Relaxed structures: 4H SiC(11-20) on Cm AlGa3N4(010) [wurtzite (11-20)]

1 cell of SiC(11-20) on 1 of AlGa3N4(010), with [1-100] along [001]; the film is strained by +2.8% and +2.1% in the plane and −0.7% along its normal. The learned potential PET-MAD placed the film on the substrate, for up to three pairs of terminations. DFT then relaxed up to 6 Å on each side of the interface, with the rest of the substrate held and the rest of the film rigid, and the same atoms of each slab alone.

The strained slab of 4H SiC(11-20) alone (48 C and 48 Si atoms), relaxed in r2SCAN+rVV10:
96
Lattice="5.4754 0 0 0.0009 10.2742 0 0 0 30.24" pbc="T T F"
C 0.449 0.885 6.735
C 0.478 6.022 6.735
C 2.181 3.477 6.842
C 4.221 8.614 6.841
Si 0.613 2.635 6.948
Si 0.313 7.772 6.948
Si 4.35 0.088 6.995
Si 2.051 5.225 6.995
Si 1.399 0.187 8.171
C 3.187 0.85 8.225
Si 3.191 2.76 8.214
C 4.97 3.41 8.214
Si 5.003 5.324 8.171
C 3.215 5.988 8.225
Si 3.212 7.897 8.213
C 1.432 8.548 8.213
Si 4.133 0.169 9.785
C 0.475 0.812 9.764
Si 0.462 2.735 9.781
C 2.274 3.377 9.788
Si 2.269 5.306 9.785
C 0.451 5.949 9.764
Si 0.465 7.872 9.78
C 4.128 8.514 9.787
Si 1.387 0.172 11.294
C 3.199 0.819 11.302
Si 3.19 2.739 11.305
C 5 3.38 11.298
Si 5.016 5.309 11.295
C 3.203 5.956 11.302
Si 3.213 7.876 11.303
C 1.403 8.517 11.297
Si 4.128 0.17 12.83
C 0.462 0.815 12.83
Si 0.455 2.739 12.831
C 2.265 3.376 12.831
Si 2.276 5.306 12.831
C 0.465 5.953 12.831
Si 0.473 7.876 12.829
C 4.139 8.514 12.829
Si 1.39 0.17 14.356
C 3.2 0.815 14.356
Si 3.193 2.739 14.357
C 5.002 3.376 14.357
Si 5.013 5.306 14.356
C 3.203 5.953 14.357
Si 3.211 7.876 14.355
C 1.401 8.514 14.355
Si 4.128 0.17 15.882
C 0.462 0.815 15.882
Si 0.455 2.739 15.883
C 2.265 3.376 15.883
Si 2.276 5.306 15.882
C 0.465 5.953 15.882
Si 0.473 7.876 15.881
C 4.139 8.514 15.881
Si 1.39 0.17 17.407
C 3.2 0.815 17.408
Si 3.193 2.739 17.409
C 5.002 3.376 17.409
Si 5.013 5.306 17.408
C 3.203 5.953 17.408
Si 3.211 7.876 17.406
C 1.401 8.514 17.406
Si 4.128 0.175 18.933
C 0.46 0.825 18.931
Si 0.456 2.744 18.929
C 2.268 3.386 18.937
Si 2.274 5.314 18.936
C 0.464 5.959 18.928
Si 0.478 7.88 18.932
C 4.143 8.522 18.932
Si 1.4 0.173 20.43
Si 3.201 2.744 20.441
C 5.017 3.385 20.449
Si 5.005 5.312 20.433
Si 3.205 7.881 20.431
C 3.211 0.823 20.462
C 3.191 5.956 20.466
C 1.391 8.521 20.457
Si 4.135 0.19 22.046
C 0.445 0.848 22.008
Si 0.465 2.754 22.016
C 2.238 3.41 22.015
Si 2.26 5.324 22.049
C 0.476 5.988 22.01
Si 0.456 7.891 22.016
C 4.16 8.555 22.006
Si 1.617 0.071 23.227
Si 4.789 5.211 23.232
Si 3.037 7.766 23.249
Si 3.373 2.622 23.251
C 4.936 3.457 23.395
C 1.476 8.601 23.391
C 3.165 0.883 23.474
C 3.232 6.025 23.476
